Relaxed crystal structures

Au2RuSe3 (P63/mmc), relaxed in r2SCAN+rVV10:
{"group": "P6_3/mmc", "cell": {"a": 4.066, "c": 17.448}, "sites": [["Au", "4f", "1/3", "2/3", 0.5444], ["Ru", "2b", 0, 0, 0.25], ["Se", "2c", "1/3", "2/3", 0.25], ["Se", "4e", 0, 0, 0.1073]]}

Au2RuSe3 (C2/m), relaxed in r2SCAN+rVV10:
{"group": "C2/m", "cell": {"a": 6.534, "b": 11.2, "c": 7.674, "beta": 106.49}, "sites": [["Ru", "4g", 0, 0.3316, 0], ["Au", "2a", 0, 0, 0], ["Au", "2d", 0.5, 0, 0.5], ["Au", "4h", 0.5, 0.343, 0.5], ["Se", "4i", 0.4057, 0, 0.1726], ["Se", "8j", 0.3808, 0.3266, 0.1741]]}

Au2RuSe3 (Pca21), relaxed in r2SCAN+rVV10:
{"group": "Pca2_1", "cell": {"a": 6.102, "b": 12.313, "c": 6.037}, "sites": [["Ru", "4a", 0.5127, 0.1203, 0], ["Se", "4a", 0.375, 0.0671, 0.3831], ["Se", "4a", 0.6154, 0.1733, 0.6267], ["Se", "4a", 0.4639, 0.3153, 0.0644], ["Au", "4a", 0.0687, 0.3649, 0.0012], ["Au", "4a", 0.2607, 0.5393, 0.2728]]}

Au2RuSe3 (P21), relaxed in r2SCAN+rVV10:
{"group": "P2_1", "cell": {"a": 5.926, "b": 5.989, "c": 15.067, "beta": 108.83}, "sites": [["Ru", "2a", 0.5822, 0, 0.1], ["Ru", "2a", 0.0695, 0.4962, 0.0961], ["Se", "2a", 0.4236, 0.3827, 0.056], ["Se", "2a", 0.1638, 0.881, 0.0574], ["Se", "2a", 0.7471, 0.6268, 0.1534], ["Se", "2a", 0.997, 0.1313, 0.1507], ["Se", "2a", 0.6056, 0.0688, 0.2675], ["Se", "2a", 0.2624, 0.5689, 0.4562], ["Au", "2a", 0.4171, 0.3456, 0.3439], ["Au", "2a", 0.9432, 0.3112, 0.3646], ["Au", "2a", 0.4208, 0.8108, 0.3517], ["Au", "2a", 0.9458, 0.8334, 0.3696]]}

RuSe2 (Pnnm), no spin, relaxed in r2SCAN+rVV10:
{"group": "Pnnm", "cell": {"a": 4.882, "b": 5.967, "c": 3.75}, "sites": [["Ru", "2a", 0, 0, 0], ["Se", "4g", 0.2089, 0.3738, 0]]}

Au2RuSe3 (Pm), relaxed in r2SCAN+rVV10:
{"group": "Pm", "cell": {"a": 6.01, "b": 3.733, "c": 69, "beta": 89.27}, "sites": [["Ru", "1a", 0, 0, 0], ["Ru", "1b", 0.5086, 0.5, 0.0348], ["Ru", "1a", 0.0037, 0, 0.0701], ["Ru", "1b", 0.4986, 0.5, 0.1055], ["Ru", "1a", -0.0066, 0, 0.1409], ["Ru", "1b", 0.4882, 0.5, 0.1763], ["Ru", "1a", -0.0169, 0, 0.2117], ["Ru", "1b", 0.4779, 0.5, 0.2471], ["Ru", "1a", -0.0272, 0, 0.2825], ["Ru", "1b", 0.4675, 0.5, 0.3179], ["Ru", "1a", -0.0375, 0, 0.3532], ["Ru", "1b", 0.4578, 0.5, 0.3887], ["Ru", "1a", -0.0447, 0, 0.4241], ["Se", "1a", 0.641, 0, 0.9865], ["Se", "1a", 0.3726, 0, 0.0141], ["Se", "1b", 0.885, 0.5, 0.0196], ["Se", "1b", 0.1345, 0.5, 0.0496], ["Se", "1a", 0.6338, 0, 0.0552], ["Se", "1a", 0.3754, 0, 0.0848], ["Se", "1b", 0.8739, 0.5, 0.0908], ["Se", "1b", 0.1231, 0.5, 0.1203], ["Se", "1a", 0.6222, 0, 0.1262], ["Se", "1a", 0.3646, 0, 0.1557], ["Se", "1b", 0.8638, 0.5, 0.1616], ["Se", "1b", 0.1127, 0.5, 0.191], ["Se", "1a", 0.6118, 0, 0.197], ["Se", "1a", 0.3543, 0, 0.2264], ["Se", "1b", 0.8535, 0.5, 0.2324], ["Se", "1b", 0.1024, 0.5, 0.2618], ["Se", "1a", 0.6015, 0, 0.2678], ["Se", "1a", 0.3439, 0, 0.2972], ["Se", "1b", 0.8431, 0.5, 0.3032], ["Se", "1b", 0.0922, 0.5, 0.3326], ["Se", "1a", 0.591, 0, 0.3386], ["Se", "1a", 0.333, 0, 0.3681], ["Se", "1b", 0.8328, 0.5, 0.374], ["Se", "1b", 0.0796, 0.5, 0.4036], ["Se", "1a", 0.5873, 0, 0.4093], ["Se", "1a", 0.3173, 0, 0.4383], ["Se", "1b", 0.856, 0.5, 0.448], ["Au", "1b", 0.4619, 0.5, 0.4616], ["Au", "1a", 0.1103, 0, 0.473], ["Au", "1a", 0.9439, 0, 0.5098], ["Au", "1b", 0.4334, 0.5, 0.5118], ["Se", "1a", 0.6015, 0, 0.4911], ["Se", "1a", 0.2611, 0, 0.5313], ["Au", "1b", 0.1246, 0.5, 0.5708], ["Au", "1a", 0.6225, 0, 0.5707], ["Se", "1b", 0.7919, 0.5, 0.5512], ["Se", "1b", 0.4567, 0.5, 0.5904], ["Au", "1a", 0.3151, 0, 0.6309], ["Au", "1b", 0.8146, 0.5, 0.631], ["Se", "1a", 0.9819, 0, 0.6114], ["Se", "1a", 0.6471, 0, 0.6505], ["Au", "1b", 0.504, 0.5, 0.6914], ["Au", "1a", 1.0041, 0, 0.6914], ["Se", "1b", 0.1717, 0.5, 0.6719], ["Se", "1b", 0.8371, 0.5, 0.7109], ["Au", "1a", 0.6949, 0, 0.7514], ["Au", "1b", 0.1955, 0.5, 0.7517], ["Se", "1a", 0.3609, 0, 0.7321], ["Se", "1a", 1.0266, 0, 0.7711], ["Au", "1b", 0.8294, 0.5, 0.8181], ["Au", "1a", 0.3848, 0, 0.8093], ["Se", "1b", 0.5678, 0.5, 0.7911], ["Se", "1b", 0.2106, 0.5, 0.8294], ["Au", "1a", 0.8134, 0, 0.8516], ["Au", "1a", 0.341, 0, 0.8567], ["Au", "1b", 0.0629, 0.5, 0.876], ["Au", "1b", 0.5892, 0.5, 0.8767], ["Au", "1a", 0.824, 0, 0.8989], ["Au", "1a", 0.3232, 0, 0.8985], ["Au", "1b", 0.0684, 0.5, 0.9208], ["Au", "1b", 0.573, 0.5, 0.9213], ["Au", "1a", 0.8331, 0, 0.944], ["Au", "1a", 0.302, 0, 0.9426], ["Au", "1b", 0.0708, 0.5, 0.9701], ["Au", "1b", 0.5354, 0.5, 0.9633]]}

Au2RuSe3 (Pm), relaxed in r2SCAN+rVV10:
{"group": "Pm", "cell": {"a": 4.933, "b": 3.728, "c": 84.664, "beta": 91.63}, "sites": [["Ru", "1a", 0, 0, 0], ["Ru", "1b", 0.5079, 0.5, 0.0346], ["Ru", "1a", 0.0247, 0, 0.0699], ["Ru", "1b", 0.542, 0.5, 0.1051], ["Ru", "1a", 0.0592, 0, 0.1403], ["Ru", "1b", 0.5765, 0.5, 0.1756], ["Ru", "1a", 0.0936, 0, 0.2108], ["Ru", "1b", 0.6109, 0.5, 0.246], ["Ru", "1a", 0.1281, 0, 0.2812], ["Ru", "1b", 0.6454, 0.5, 0.3164], ["Ru", "1a", 0.1624, 0, 0.3517], ["Ru", "1b", 0.6793, 0.5, 0.3869], ["Ru", "1a", 0.1861, 0, 0.4219], ["Se", "1b", 0.2762, 0.5, 0.9905], ["Se", "1b", 0.7122, 0.5, 0.0084], ["Se", "1a", 0.2147, 0, 0.0257], ["Se", "1a", 0.8034, 0, 0.0436], ["Se", "1b", 0.3119, 0.5, 0.061], ["Se", "1b", 0.7374, 0.5, 0.0788], ["Se", "1a", 0.246, 0, 0.0963], ["Se", "1a", 0.838, 0, 0.114], ["Se", "1b", 0.3467, 0.5, 0.1315], ["Se", "1b", 0.772, 0.5, 0.1492], ["Se", "1a", 0.2803, 0, 0.1667], ["Se", "1a", 0.8724, 0, 0.1845], ["Se", "1b", 0.3812, 0.5, 0.2019], ["Se", "1b", 0.8065, 0.5, 0.2197], ["Se", "1a", 0.3148, 0, 0.2372], ["Se", "1a", 0.9068, 0, 0.2549], ["Se", "1b", 0.4156, 0.5, 0.2724], ["Se", "1b", 0.841, 0.5, 0.2901], ["Se", "1a", 0.3491, 0, 0.3076], ["Se", "1a", 0.9412, 0, 0.3253], ["Se", "1b", 0.4502, 0.5, 0.3428], ["Se", "1b", 0.8755, 0.5, 0.3606], ["Se", "1a", 0.384, 0, 0.378], ["Se", "1a", 0.9754, 0, 0.3959], ["Se", "1b", 0.4864, 0.5, 0.4135], ["Se", "1b", 0.8959, 0.5, 0.4309], ["Se", "1a", 0.3535, 0, 0.4502], ["Au", "1a", 0.9921, 0, 0.4691], ["Au", "1b", 0.4974, 0.5, 0.4688], ["Se", "1a", 0.6311, 0, 0.4879], ["Se", "1b", 1.0732, 0.5, 0.5097], ["Au", "1b", 0.7112, 0.5, 0.5285], ["Au", "1a", 0.2107, 0, 0.5285], ["Se", "1b", 0.3478, 0.5, 0.5473], ["Se", "1a", 0.799, 0, 0.5692], ["Au", "1a", 0.4357, 0, 0.588], ["Au", "1b", 0.9361, 0.5, 0.588], ["Se", "1a", 1.0728, 0, 0.6068], ["Se", "1b", 0.5261, 0.5, 0.6287], ["Au", "1b", 1.1626, 0.5, 0.6475], ["Au", "1a", 0.6629, 0, 0.6475], ["Se", "1b", 0.7997, 0.5, 0.6663], ["Se", "1a", 0.2543, 0, 0.6883], ["Au", "1a", 0.8907, 0, 0.707], ["Au", "1b", 0.3909, 0.5, 0.7071], ["Se", "1a", 0.5279, 0, 0.7259], ["Se", "1b", 0.9806, 0.5, 0.7478], ["Au", "1b", 0.6173, 0.5, 0.7666], ["Au", "1a", 1.1173, 0, 0.7666], ["Se", "1b", 0.2555, 0.5, 0.7855], ["Se", "1a", 0.6768, 0, 0.8072], ["Au", "1a", 0.298, 0, 0.8258], ["Au", "1b", 0.8645, 0.5, 0.8245], ["Au", "1a", 0.9366, 0, 0.8489], ["Au", "1b", 0.4541, 0.5, 0.849], ["Au", "1a", 0.5604, 0, 0.8727], ["Au", "1b", 1.0594, 0.5, 0.8723], ["Au", "1a", 0.1731, 0, 0.896], ["Au", "1b", 0.6796, 0.5, 0.896], ["Au", "1a", 0.7814, 0, 0.9196], ["Au", "1b", 0.3008, 0.5, 0.9194], ["Au", "1a", 0.3883, 0, 0.9436], ["Au", "1b", 0.9222, 0.5, 0.9424], ["Au", "1a", 0.9803, 0, 0.9672], ["Au", "1b", 0.5606, 0.5, 0.9661]]}

Au2RuSe3 (Pm), relaxed in r2SCAN+rVV10:
{"group": "Pm", "cell": {"a": 4.848, "b": 3.723, "c": 90.427, "beta": 90.14}, "sites": [["Ru", "1a", 0, 0, 0], ["Ru", "1b", 0.4924, 0.5, 0.0326], ["Ru", "1a", -0.0065, 0, 0.0657], ["Ru", "1b", 0.4949, 0.5, 0.0988], ["Ru", "1a", -0.0037, 0, 0.1319], ["Ru", "1b", 0.4979, 0.5, 0.165], ["Ru", "1a", -0.0007, 0, 0.1981], ["Ru", "1b", 0.5008, 0.5, 0.2312], ["Ru", "1a", 0.0022, 0, 0.2643], ["Ru", "1b", 0.5037, 0.5, 0.2973], ["Ru", "1a", 0.0052, 0, 0.3304], ["Ru", "1b", 0.507, 0.5, 0.3635], ["Ru", "1a", 0.004, 0, 0.3967], ["Se", "1b", 0.2842, 0.5, 0.9912], ["Se", "1b", 0.7073, 0.5, 0.008], ["Se", "1a", 0.2026, 0, 0.0241], ["Se", "1a", 0.7848, 0, 0.0411], ["Se", "1b", 0.2852, 0.5, 0.0573], ["Se", "1b", 0.7017, 0.5, 0.0741], ["Se", "1a", 0.2023, 0, 0.0905], ["Se", "1a", 0.7874, 0, 0.1072], ["Se", "1b", 0.2884, 0.5, 0.1235], ["Se", "1b", 0.7047, 0.5, 0.1403], ["Se", "1a", 0.2051, 0, 0.1566], ["Se", "1a", 0.7903, 0, 0.1734], ["Se", "1b", 0.2913, 0.5, 0.1897], ["Se", "1b", 0.7076, 0.5, 0.2065], ["Se", "1a", 0.208, 0, 0.2228], ["Se", "1a", 0.7932, 0, 0.2396], ["Se", "1b", 0.2943, 0.5, 0.2559], ["Se", "1b", 0.7105, 0.5, 0.2727], ["Se", "1a", 0.2109, 0, 0.289], ["Se", "1a", 0.7961, 0, 0.3058], ["Se", "1b", 0.2973, 0.5, 0.3221], ["Se", "1b", 0.7135, 0.5, 0.3389], ["Se", "1a", 0.2138, 0, 0.3552], ["Se", "1a", 0.8002, 0, 0.372], ["Se", "1b", 0.3071, 0.5, 0.3884], ["Se", "1b", 0.7138, 0.5, 0.405], ["Se", "1a", 0.2367, 0, 0.4215], ["Au", "1b", 1.0144, 0.5, 0.4357], ["Se", "1a", 0.7888, 0, 0.4498], ["Au", "1a", 0.1448, 0, 0.4685], ["Se", "1a", 0.4948, 0, 0.4877], ["Au", "1b", 0.2712, 0.5, 0.5017], ["Se", "1a", 1.0473, 0, 0.5157], ["Au", "1a", 0.3968, 0, 0.5348], ["Se", "1a", 0.7465, 0, 0.554], ["Au", "1b", 0.5231, 0.5, 0.568], ["Se", "1a", 0.2993, 0, 0.582], ["Au", "1a", 0.6487, 0, 0.6011], ["Se", "1a", 0.9983, 0, 0.6203], ["Au", "1b", 0.7749, 0.5, 0.6343], ["Se", "1a", 0.5511, 0, 0.6483], ["Au", "1a", 0.9006, 0, 0.6675], ["Se", "1a", 0.2503, 0, 0.6866], ["Au", "1b", 1.0268, 0.5, 0.7006], ["Se", "1a", 0.8032, 0, 0.7147], ["Au", "1a", 0.1532, 0, 0.7337], ["Se", "1a", 0.5035, 0, 0.7528], ["Au", "1b", 0.2788, 0.5, 0.7668], ["Se", "1a", 1.0539, 0, 0.7809], ["Au", "1a", 0.3973, 0, 0.8004], ["Se", "1a", 0.7991, 0, 0.8165], ["Au", "1a", 0.4021, 0, 0.8345], ["Au", "1b", 0.9503, 0.5, 0.8348], ["Au", "1a", 1.0285, 0, 0.8571], ["Au", "1b", 0.5255, 0.5, 0.8569], ["Au", "1a", 0.6316, 0, 0.8792], ["Au", "1b", 0.1262, 0.5, 0.8793], ["Au", "1a", 0.2317, 0, 0.9016], ["Au", "1b", 0.7295, 0.5, 0.9015], ["Au", "1a", 0.8264, 0, 0.9238], ["Au", "1b", 0.3376, 0.5, 0.9239], ["Au", "1a", 0.4208, 0, 0.9466], ["Au", "1b", 0.9443, 0.5, 0.9456], ["Au", "1a", 0.999, 0, 0.969], ["Au", "1b", 0.572, 0.5, 0.9681]]}

Au2RuSe2 (P1), no spin, relaxed in r2SCAN+rVV10:
{"group": "P1", "cell": {"a": 5.924, "b": 5.931, "c": 10.919, "alpha": 82.48, "beta": 80.85, "gamma": 89.92}, "sites": [["Ru", "1a", 0.465, 0.965, 0.138], ["Ru", "1a", 0.9556, 0.4657, 0.1381], ["Ru", "1a", 0.0427, 0.0308, 0.8707], ["Ru", "1a", 0.5333, 0.5286, 0.8714], ["Se", "1a", 0.3537, 0.3598, 0.0806], ["Se", "1a", 0.1013, 0.86, 0.0797], ["Se", "1a", 0.5694, 0.582, 0.2032], ["Se", "1a", 0.8139, 0.0827, 0.2019], ["Se", "1a", 0.8973, 0.3961, 0.9293], ["Se", "1a", 0.6454, 0.8961, 0.9281], ["Se", "1a", 0.1846, 0.6785, 0.806], ["Se", "1a", 0.4274, 0.1776, 0.8073], ["Au", "1a", 0.3754, 0.9704, 0.4051], ["Au", "1a", 0.9001, 0.4628, 0.4023], ["Au", "1a", 0.9047, 0.9437, 0.4123], ["Au", "1a", 0.367, 0.4555, 0.4213], ["Au", "1a", 0.0698, 0.1708, 0.6084], ["Au", "1a", 0.5927, 0.663, 0.602], ["Au", "1a", 0.6012, 0.1573, 0.5858], ["Au", "1a", 0.0646, 0.6692, 0.598]]}

Au2RuSe3 (Pm), relaxed in r2SCAN+rVV10:
{"group": "Pm", "cell": {"a": 4.864, "b": 3.733, "c": 89.165, "beta": 90.17}, "sites": [["Ru", "1a", 0, 0, 0], ["Ru", "1b", 0.492, 0.5, 0.0334], ["Ru", "1a", -0.0063, 0, 0.0669], ["Ru", "1b", 0.4955, 0.5, 0.1004], ["Ru", "1a", -0.0027, 0, 0.1339], ["Ru", "1b", 0.4991, 0.5, 0.1675], ["Ru", "1a", 0.001, 0, 0.201], ["Ru", "1b", 0.5027, 0.5, 0.2345], ["Ru", "1a", 0.0045, 0, 0.268], ["Ru", "1b", 0.5062, 0.5, 0.3015], ["Ru", "1a", 0.008, 0, 0.335], ["Ru", "1b", 0.5093, 0.5, 0.3685], ["Ru", "1a", -0.0001, 0, 0.402], ["Se", "1b", 0.2935, 0.5, 0.9915], ["Se", "1b", 0.6966, 0.5, 0.0081], ["Se", "1a", 0.1996, 0, 0.0248], ["Se", "1a", 0.7839, 0, 0.0419], ["Se", "1b", 0.2849, 0.5, 0.0584], ["Se", "1b", 0.7021, 0.5, 0.0754], ["Se", "1a", 0.2033, 0, 0.0919], ["Se", "1a", 0.7878, 0, 0.1089], ["Se", "1b", 0.2886, 0.5, 0.1255], ["Se", "1b", 0.7059, 0.5, 0.1424], ["Se", "1a", 0.207, 0, 0.159], ["Se", "1a", 0.7915, 0, 0.1759], ["Se", "1b", 0.2922, 0.5, 0.1925], ["Se", "1b", 0.7095, 0.5, 0.2094], ["Se", "1a", 0.2106, 0, 0.226], ["Se", "1a", 0.795, 0, 0.243], ["Se", "1b", 0.2958, 0.5, 0.2595], ["Se", "1b", 0.7131, 0.5, 0.2765], ["Se", "1a", 0.2141, 0, 0.293], ["Se", "1a", 0.7985, 0, 0.31], ["Se", "1b", 0.2993, 0.5, 0.3265], ["Se", "1b", 0.7166, 0.5, 0.3435], ["Se", "1a", 0.2181, 0, 0.36], ["Se", "1a", 0.8025, 0, 0.377], ["Se", "1b", 0.3005, 0.5, 0.3937], ["Se", "1b", 0.7127, 0.5, 0.4098], ["Se", "1a", 0.143, 0, 0.4292], ["Au", "1b", 0.4637, 0.5, 0.4364], ["Au", "1a", 0.8064, 0, 0.4493], ["Se", "1a", 0.4816, 0, 0.4701], ["Au", "1b", 0.7097, 0.5, 0.4843], ["Se", "1a", -0.0635, 0, 0.4984], ["Au", "1a", 0.5877, 0, 0.5177], ["Se", "1a", 0.2392, 0, 0.5369], ["Au", "1b", 0.4639, 0.5, 0.5512], ["Se", "1a", 0.6882, 0, 0.5653], ["Au", "1a", 0.3402, 0, 0.5847], ["Se", "1a", -0.0074, 0, 0.604], ["Au", "1b", 0.2172, 0.5, 0.6182], ["Se", "1a", 0.4417, 0, 0.6323], ["Au", "1a", 0.0943, 0, 0.6517], ["Se", "1a", 0.7471, 0, 0.671], ["Au", "1b", -0.0284, 0.5, 0.6852], ["Se", "1a", 0.1962, 0, 0.6994], ["Au", "1a", -0.151, 0, 0.7187], ["Se", "1a", 0.5016, 0, 0.7381], ["Au", "1b", 0.7271, 0.5, 0.7522], ["Se", "1a", -0.0467, 0, 0.7663], ["Au", "1a", 0.6144, 0, 0.7862], ["Se", "1a", 0.2125, 0, 0.8024], ["Au", "1a", 0.613, 0, 0.8204], ["Au", "1b", 0.0656, 0.5, 0.8209], ["Au", "1a", -0.0132, 0, 0.8433], ["Au", "1b", 0.4959, 0.5, 0.8431], ["Au", "1a", 0.3857, 0, 0.8655], ["Au", "1b", -0.1043, 0.5, 0.8658], ["Au", "1a", 0.7852, 0, 0.888], ["Au", "1b", 0.2929, 0.5, 0.8882], ["Au", "1a", 0.1874, 0, 0.9107], ["Au", "1b", 0.6871, 0.5, 0.9106], ["Au", "1a", 0.6173, 0, 0.9334], ["Au", "1b", 0.0893, 0.5, 0.933], ["Au", "1a", 0.2242, 0, 0.955], ["Au", "1b", 0.6484, 0.5, 0.9571], ["Se", "1a", 0.8426, 0, 0.9735]]}

Au2RuSe3 (P-1), relaxed in r2SCAN+rVV10:
{"group": "P-1", "cell": {"a": 10.01, "b": 3.728, "c": 7.915, "alpha": 77.18, "beta": 68.6, "gamma": 83.02}, "sites": [["Ru", "2i", 0.14, 0.1269, 0.9664], ["Se", "2i", 0.0316, 0.5758, 0.1728], ["Se", "2i", 0.2841, 0.6971, 0.7545], ["Se", "2i", 0.3229, 0.007, 0.1161], ["Au", "1e", 0.5, 0.5, 0], ["Au", "1g", 0, 0.5, 0.5], ["Au", "2i", 0.2613, 0.8651, 0.4524]]}

Au2RuSe3 (P1), relaxed in r2SCAN+rVV10:
{"group": "P1", "cell": {"a": 4.856, "b": 3.74, "c": 88.702, "alpha": 89.25, "beta": 90.23, "gamma": 90.09}, "sites": [["Ru", "1a", 0, 0, 0], ["Ru", "1a", 0.4924, 0.4891, 0.0336], ["Ru", "1a", -0.0055, -0.0215, 0.0673], ["Ru", "1a", 0.4969, 0.468, 0.101], ["Ru", "1a", -0.0007, -0.0426, 0.1347], ["Ru", "1a", 0.5018, 0.4468, 0.1684], ["Ru", "1a", 0.0043, -0.0637, 0.202], ["Ru", "1a", 0.5067, 0.4258, 0.2357], ["Ru", "1a", 0.0092, -0.0848, 0.2694], ["Ru", "1a", 0.5116, 0.4047, 0.3031], ["Ru", "1a", 0.0142, -0.1058, 0.3368], ["Ru", "1a", 0.5162, 0.3836, 0.3705], ["Ru", "1a", 0.0077, -0.1267, 0.4041], ["Se", "1a", 0.2934, 0.5028, 0.9914], ["Se", "1a", 0.6969, 0.497, 0.0082], ["Se", "1a", 0.2, -0.0085, 0.025], ["Se", "1a", 0.7842, -0.0132, 0.0421], ["Se", "1a", 0.2854, 0.4815, 0.0587], ["Se", "1a", 0.7033, 0.4756, 0.0758], ["Se", "1a", 0.2048, -0.0297, 0.0924], ["Se", "1a", 0.7892, -0.0344, 0.1095], ["Se", "1a", 0.2902, 0.4603, 0.1261], ["Se", "1a", 0.7083, 0.4544, 0.1432], ["Se", "1a", 0.2097, -0.0508, 0.1598], ["Se", "1a", 0.7941, -0.0555, 0.1769], ["Se", "1a", 0.2952, 0.4392, 0.1935], ["Se", "1a", 0.7132, 0.4334, 0.2106], ["Se", "1a", 0.2146, -0.0719, 0.2272], ["Se", "1a", 0.799, -0.0766, 0.2442], ["Se", "1a", 0.3001, 0.4182, 0.2609], ["Se", "1a", 0.7181, 0.4123, 0.2779], ["Se", "1a", 0.2195, -0.0929, 0.2946], ["Se", "1a", 0.8039, -0.0977, 0.3116], ["Se", "1a", 0.3051, 0.3971, 0.3283], ["Se", "1a", 0.7232, 0.3912, 0.3454], ["Se", "1a", 0.225, -0.114, 0.362], ["Se", "1a", 0.8095, -0.1188, 0.379], ["Se", "1a", 0.3078, 0.3761, 0.3958], ["Se", "1a", 0.7208, 0.3703, 0.412], ["Se", "1a", 0.1519, -0.1352, 0.4315], ["Au", "1a", 0.4722, 0.3633, 0.4387], ["Au", "1a", 0.8155, -0.1401, 0.4517], ["Se", "1a", 0.4912, -0.1452, 0.4727], ["Au", "1a", 0.7197, 0.3508, 0.4869], ["Se", "1a", -0.0531, -0.1532, 0.501], ["Au", "1a", 0.5986, -0.1594, 0.5205], ["Se", "1a", 0.2506, -0.1655, 0.5399], ["Au", "1a", 0.4757, 0.3305, 0.5541], ["Se", "1a", 0.7002, -0.1735, 0.5684], ["Au", "1a", 0.3526, -0.1788, 0.5878], ["Se", "1a", 0.0057, -0.1841, 0.6073], ["Au", "1a", 0.2305, 0.312, 0.6215], ["Se", "1a", 0.4549, -0.192, 0.6358], ["Au", "1a", 0.1078, -0.1973, 0.6552], ["Se", "1a", 0.7611, -0.2028, 0.6747], ["Au", "1a", -0.0143, 0.2931, 0.6889], ["Se", "1a", 0.2099, -0.2108, 0.7032], ["Au", "1a", -0.138, -0.2243, 0.7226], ["Se", "1a", 0.5141, -0.241, 0.742], ["Au", "1a", 0.7384, 0.2545, 0.7563], ["Se", "1a", -0.0391, -0.2483, 0.7707], ["Au", "1a", 0.6033, -0.4221, 0.7887], ["Se", "1a", 0.237, 0.2081, 0.7997], ["Au", "1a", 0.576, 0.0279, 0.8196], ["Au", "1a", 0.0234, 0.5622, 0.8202], ["Au", "1a", -0.0448, 0.0349, 0.8429], ["Au", "1a", 0.4685, 0.5297, 0.8423], ["Au", "1a", 0.3644, 0.0291, 0.8648], ["Au", "1a", -0.1275, 0.5291, 0.8655], ["Au", "1a", 0.7659, 0.0254, 0.8877], ["Au", "1a", 0.2795, 0.5229, 0.8876], ["Au", "1a", 0.1769, 0.0161, 0.9102], ["Au", "1a", 0.6768, 0.5205, 0.9103], ["Au", "1a", 0.6134, 0.0142, 0.933], ["Au", "1a", 0.089, 0.51, 0.9327], ["Au", "1a", 0.2228, 0.0042, 0.9549], ["Au", "1a", 0.6508, 0.5086, 0.9567], ["Se", "1a", 0.8399, 0.0058, 0.9734]]}

Au2RuSe3 (P-1), relaxed in r2SCAN+rVV10:
{"group": "P-1", "cell": {"a": 4.902, "b": 6.987, "c": 27.475, "alpha": 90.98, "beta": 93.39, "gamma": 90.07}, "sites": [["Au", "2i", 0.0492, 0.1612, 0.3438], ["Au", "2i", 0.0644, 0.6581, 0.4141], ["Au", "2i", 0.0819, 0.668, 0.5265], ["Au", "2i", 0.2362, 0.9955, 0.4724], ["Au", "2i", 0.2696, 1.006, 0.5824], ["Au", "2i", 0.3319, 0.2986, 0.7056], ["Au", "2i", 0.3914, 0.3271, 0.4188], ["Au", "2i", 0.4306, 0.3334, 0.5267], ["Ru", "2i", 0.0184, 0.645, 0.0581], ["Ru", "2i", 0.0579, 0.9332, 0.175], ["Ru", "2i", 0.4375, 0.5693, 0.8265], ["Ru", "2i", 0.4803, 0.8559, 0.9422], ["Se", "2i", 0.1004, 0.537, 0.7596], ["Se", "2i", 0.1627, 0.8021, 0.8698], ["Se", "2i", 0.2009, 1.0088, 0.7527], ["Se", "2i", 0.2041, 0.0899, 0.9855], ["Se", "2i", 0.2508, 0.2995, 0.8695], ["Se", "2i", 0.2414, 0.3775, 0.1014], ["Se", "2i", 0.2612, 0.5606, 0.6429], ["Se", "2i", 0.268, 0.6602, 0.216], ["Se", "2i", 0.2863, 0.5899, 0.9856], ["Se", "2i", 0.3245, 0.88, 0.1018], ["Se", "2i", 0.3593, 0.8804, 0.354], ["Se", "2i", 0.377, 0.1627, 0.221]]}
